Relaxed surfaces of Hg3B2F12 (C2/c)

Miller indices refer to the conventional cell with roughly a = 12.3 Å, b = 6.7 Å, c = 13.2 Å, beta = 111.6°. A slab's termination, or an adsorbate's site, needn't be the most stable one. Unless it was free, the lattice is the bulk crystal's, which may come from another functional.

A (100) slab (8 B, 48 F and 12 Hg atoms), relaxed in r2SCAN+rVV10 with the first 28 atoms held:
68
Lattice="6.773 0 0 0 13.2833 0 0 0 25.0452" pbc="T T F"
F 5.652 2.881 10.658
F 1.121 9.522 10.658
B 4.339 2.878 11.146
B 2.434 9.52 11.146
F 3.871 1.581 11.242
F 5.478 5.98 11.216
F 2.902 8.223 11.242
F 1.296 12.621 11.216
F 1.332 5.357 11.453
F 5.441 11.999 11.453
Hg 3.4 5.855 11.811
Hg 3.373 12.497 11.811
F 4.289 3.523 12.379
F 2.484 10.165 12.379
F 0.902 2.004 12.666
F 5.871 8.645 12.666
Hg 6.76 6.314 13.234
Hg 0.014 12.955 13.234
F 4.719 0.17 13.592
F 2.055 6.811 13.592
F 0.485 3.946 13.803
F 4.682 6.189 13.829
F 6.288 10.588 13.803
F 2.091 12.831 13.829
B 0.952 2.649 13.899
B 5.821 9.291 13.899
F 2.266 2.647 14.387
F 4.507 9.288 14.387
F 2.382 6.399 7.116
F 4.391 13.041 7.116
Hg 3.382 4.135 7.909
F 5.375 4.531 7.922
Hg 3.391 10.777 7.909
F 1.398 11.173 7.922
F 1.388 3.823 8.181
F 5.385 10.464 8.181
F 4.167 1.717 8.28
F 2.606 8.359 8.28
B 4.52 0.384 8.353
B 2.253 7.025 8.353
F 5.841 0.259 8.831
F 0.932 6.9 8.831
F 3.115 6.334 9.264
F 3.658 12.975 9.264
Hg 0.003 4.828 9.68
Hg 6.77 11.469 9.68
F 3.499 3.648 10.294
F 3.274 10.289 10.294
F 0.113 1.88 14.751
F 6.661 8.521 14.751
Hg 3.39 0.699 15.365
Hg 3.383 7.341 15.365
F 0.271 5.835 15.781
F 6.502 12.477 15.781
F 2.454 5.268 16.215
F 4.319 11.91 16.215
B 1.133 5.143 16.693
B 5.64 11.785 16.693
F 0.78 3.81 16.765
F 5.993 10.452 16.765
F 4.774 1.705 16.865
F 1.999 8.346 16.865
F 1.989 0.996 17.123
Hg 6.768 1.392 17.136
F 4.784 7.638 17.123
Hg 0.005 8.033 17.136
F 1.005 5.769 17.929
F 5.768 12.411 17.929

A (100) slab (12 B, 72 F and 18 Hg atoms), relaxed in r2SCAN+rVV10 with the first 42 atoms held:
102
Lattice="6.773 0 0 0 13.2833 0 0 0 30.6413" pbc="T T F"
Hg 3.4 5.855 11.811
Hg 3.373 12.497 11.811
F 4.289 3.523 12.379
F 2.484 10.165 12.379
F 0.902 2.004 12.666
F 5.871 8.645 12.666
Hg 6.76 6.314 13.234
Hg 0.014 12.955 13.234
F 4.719 0.17 13.592
F 2.055 6.811 13.592
F 0.485 3.946 13.803
F 4.682 6.189 13.829
F 6.288 10.588 13.803
F 2.091 12.831 13.829
B 0.952 2.649 13.899
B 5.821 9.291 13.899
F 2.266 2.647 14.387
F 4.507 9.288 14.387
F 0.14 1.912 14.789
F 6.633 8.553 14.789
Hg 3.387 0.66 15.321
Hg 3.387 7.301 15.321
F 0.14 6.049 15.852
F 6.633 12.691 15.852
F 2.266 5.314 16.254
F 4.507 11.956 16.254
B 0.952 5.312 16.742
B 5.821 11.953 16.742
F 4.682 1.772 16.812
F 0.485 4.015 16.838
F 2.091 8.413 16.812
F 6.288 10.657 16.838
F 2.055 1.15 17.049
F 4.719 7.791 17.049
Hg 6.76 1.647 17.407
Hg 0.014 8.289 17.407
F 0.902 5.957 17.975
F 5.871 12.599 17.975
F 4.289 4.438 18.262
F 2.484 11.079 18.262
Hg 3.4 2.106 18.83
Hg 3.373 8.748 18.83
F 2.413 6.376 7.125
F 4.36 13.017 7.125
F 5.395 4.536 7.908
F 1.378 11.178 7.908
Hg 3.412 4.117 7.954
Hg 3.361 10.758 7.954
F 1.41 3.809 8.178
F 5.363 10.451 8.178
F 4.085 1.693 8.273
F 2.688 8.335 8.273
B 4.488 0.374 8.351
B 2.285 7.016 8.351
F 5.814 0.291 8.816
F 0.959 6.933 8.816
F 3.119 6.31 9.283
F 3.654 12.951 9.283
Hg 0.04 4.839 9.652
Hg 6.733 11.48 9.652
F 3.286 3.608 10.376
F 3.487 10.25 10.376
F 5.496 2.969 10.506
F 1.277 9.611 10.506
B 4.246 2.891 11.148
B 2.527 9.533 11.148
F 5.475 5.92 11.187
F 1.298 12.562 11.187
F 3.86 1.569 11.265
F 2.913 8.211 11.265
F 1.307 5.392 11.445
F 5.466 12.034 11.445
F 1.307 2.569 19.196
F 5.466 9.21 19.196
F 3.86 6.392 19.376
F 2.913 13.033 19.376
F 5.475 2.041 19.454
B 4.246 5.07 19.493
F 1.298 8.683 19.454
B 2.527 11.711 19.493
F 5.496 4.991 20.136
F 1.277 11.633 20.136
F 3.286 4.353 20.265
F 3.487 10.994 20.265
Hg 0.04 3.122 20.99
Hg 6.733 9.764 20.99
F 3.119 1.651 21.358
F 3.654 8.293 21.358
F 0.959 1.028 21.826
F 5.814 7.67 21.826
B 2.285 0.945 22.29
B 4.488 7.587 22.29
F 4.085 6.268 22.368
F 2.688 12.91 22.368
F 1.41 4.151 22.463
F 5.363 10.793 22.463
F 5.395 3.425 22.734
Hg 3.412 3.844 22.687
F 1.378 10.066 22.734
Hg 3.361 10.486 22.687
F 2.413 1.585 23.517
F 4.36 8.227 23.517
